Relaxed surfaces of HgCd3Ta4O14 (C2/m)

Miller indices refer to the conventional cell with roughly a = 12.7 Å, b = 7.3 Å, c = 7.5 Å, beta = 126.4°. A slab's termination, or an adsorbate's site, needn't be the most stable one. Unless it was free, the lattice is the bulk crystal's, which may come from another functional.

A (110) slab (6 Cd, 2 Hg, 28 O and 8 Ta atoms), relaxed in r2SCAN with the first 19 atoms held:
44
Lattice="7.3386 0 0 3.6015 6.3888 0 0 0 26.5583" pbc="T T F"
O 9.312 5.176 11.37
O 3.628 2.71 11.48
Hg 0 0 11.95
Cd 3.669 0 11.95
Ta 1.801 3.194 11.95
Ta 5.47 3.194 11.95
O 7.312 3.679 12.419
O 1.628 1.213 12.529
O 5.56 1.602 13.088
O 4.893 4.285 13.47
O 2.185 3.524 13.831
O 7.48 6.295 14.363
O 10.434 6.074 14.532
Cd 1.821 1.042 14.96
Ta 5.491 1.042 14.96
Ta 3.622 4.236 14.96
Cd 7.291 4.236 14.96
O 4.149 2.398 15.388
O 7.102 2.177 15.557
O 1.519 2.339 7.612
O 5.815 1.33 7.989
O 6.646 4.101 8.311
Cd 3.604 2.125 8.588
Ta 7.356 2.293 8.659
O 3.85 4.312 8.768
Cd 9.276 5.727 9.02
O 0.694 0.434 9.25
Ta 5.429 5.31 9.201
O 3.514 0.101 9.568
O 8.562 2.871 10.214
O 6.099 2.27 10.467
O 5.461 4.969 11.052
O 5.166 4.964 16.149
O 9.551 4.257 16.449
O 5.444 0.462 16.977
O 1.826 0.897 17.464
Cd 7.263 2.146 17.803
Hg 3.575 2.087 17.967
Ta 9.137 5.12 18.043
Ta 5.355 5.281 17.968
O 5.317 3.366 18.354
O 7.18 5.49 18.425
O 3.562 5.574 18.739
O 8.783 3.476 18.833

A (20-1) slab (6 Cd, 2 Hg, 28 O and 8 Ta atoms), relaxed in r2SCAN with the first 21 atoms held:
44
Lattice="7.3386 0 0 3.6424 6.3708 0 0 0 27.1605" pbc="T T F"
O 3.628 0.442 11.307
O 2.185 2.93 11.307
Ta 1.801 1.045 11.611
Ta 5.47 1.045 11.611
Ta 3.622 4.23 11.611
Cd 7.291 4.23 11.611
O 7.312 1.647 11.915
O 5.059 5.53 11.915
O 4.893 2.839 12.144
O 5.38 0.49 13.487
O 3.095 4.427 13.487
O 1.974 1.145 13.673
O 7.48 4.34 13.752
Hg 3.601 2.089 14.629
Cd 7.271 2.089 14.629
Cd 5.423 5.275 14.629
Ta 9.092 5.275 14.629
O 10.704 6.21 15.507
O 5.229 3.034 15.586
O 9.162 3.689 15.771
O 7.75 6.123 15.771
O 6.62 1.972 7.475
O 4.998 4.768 7.475
Hg 0.208 0.12 7.599
O 3.576 2.075 7.96
Ta 5.184 3.008 8.395
Cd 8.914 2.918 8.855
Cd 6.957 6.29 8.855
O 7.212 4.184 9.357
O 1.488 0.863 9.704
O 5.539 1.696 9.816
O 4.221 3.967 9.816
O 9.647 5.597 11.144
O 7.297 2.417 17.407
O 5.721 5.135 17.407
Cd 0.209 0.121 17.556
Ta 9.096 3.233 17.569
Ta 7.322 6.292 17.569
O 2.267 1.316 17.812
Ta 5.461 3.168 17.936
O 4.951 1.22 18.048
O 3.517 3.693 18.048
O 8.334 4.835 18.324
O 5.906 3.426 19.59

A (40-1) slab (12 Cd, 4 Hg, 56 O and 16 Ta atoms), relaxed in r2SCAN with the first 31 atoms held:
88
Lattice="7.3654 0 0 -3.6827 12.1219 0 0 0 27.5461" pbc="T T F"
O 3.683 5.561 11.554
O 2.245 3.153 11.972
O 5.121 3.153 11.972
O -2.276 10.94 12.648
O 2.276 10.94 12.648
Cd 0 2.196 12.873
Ta 3.683 2.196 12.873
Cd -1.841 8.256 12.873
Cd 1.841 8.256 12.873
O -1.407 5.573 13.097
O 1.407 5.573 13.097
O 2.245 1.238 13.773
O 5.121 1.238 13.773
O 0 10.952 14.191
O 0 7.557 14.286
O 3.683 7.612 14.345
Ta 0 5.504 14.453
Hg 3.683 5.504 14.453
Ta -1.841 11.565 14.453
Ta 1.841 11.565 14.453
O 3.683 3.396 14.561
O 0 3.451 14.62
O 0 0.056 14.716
O -2.245 9.77 15.134
O 2.245 9.77 15.134
O -1.407 5.435 15.81
O 1.407 5.435 15.81
Cd 1.841 2.752 16.034
Cd 5.524 2.752 16.034
Cd 0 8.813 16.034
Ta 3.683 8.813 16.034
O 4.205 3.428 6.941
O 5.541 0.007 7.048
Cd 5.758 2.027 7.371
O 3.643 10.074 7.465
O -0.285 10.776 7.647
O 3.615 6.329 8.055
Ta 1.845 10.606 8.054
O 0.369 2.328 8.187
Hg 0.218 4.331 8.168
Ta -1.959 10.271 8.233
Ta 3.786 4.541 8.349
O 0.012 6.315 8.321
O 1.176 8.831 8.625
O -1.607 8.617 8.889
O 5.249 4.336 9.443
O 2.376 4.004 9.504
Ta 0.075 7.619 9.629
Cd 3.772 7.545 9.815
O 2.305 11.113 9.758
O -2.283 11.247 9.752
Cd 1.632 1.739 9.985
O 1.547 6.751 10.556
O -1.424 6.786 10.699
O 0.044 4.371 10.991
O 0.102 0.819 11.301
O 3.451 0.941 11.309
Ta 5.583 4.933 11.349
Hg -0.01 11 11.34
Ta 1.863 4.958 11.368
O 0.095 8.911 11.418
O 3.736 9.006 11.375
Ta 3.656 11.039 11.357
O 2.357 0.095 16.236
O 5.012 0.105 16.226
O -2.156 7.742 16.674
O 2.153 7.745 16.677
O 0.001 2.592 17.338
O 3.687 2.082 17.527
Ta 3.681 0.103 17.672
O 3.683 5.501 17.664
O 3.684 9.829 17.681
O 0.002 10.107 17.695
Ta -1.868 6.21 17.805
Ta 1.869 6.212 17.807
O 0.001 5.759 18.036
Hg 0.003 0.16 18.827
Cd -1.814 9.548 18.787
Cd 1.818 9.548 18.791
Ta 0.001 3.615 18.916
O -1.579 11.942 18.907
O 1.587 11.935 18.9
O 1.768 4.394 19.039
O 5.598 4.393 19.036
Cd 3.683 3.538 19.104
O -1.893 7.426 19.182
O 1.896 7.426 19.185
O 0 2.366 20.17
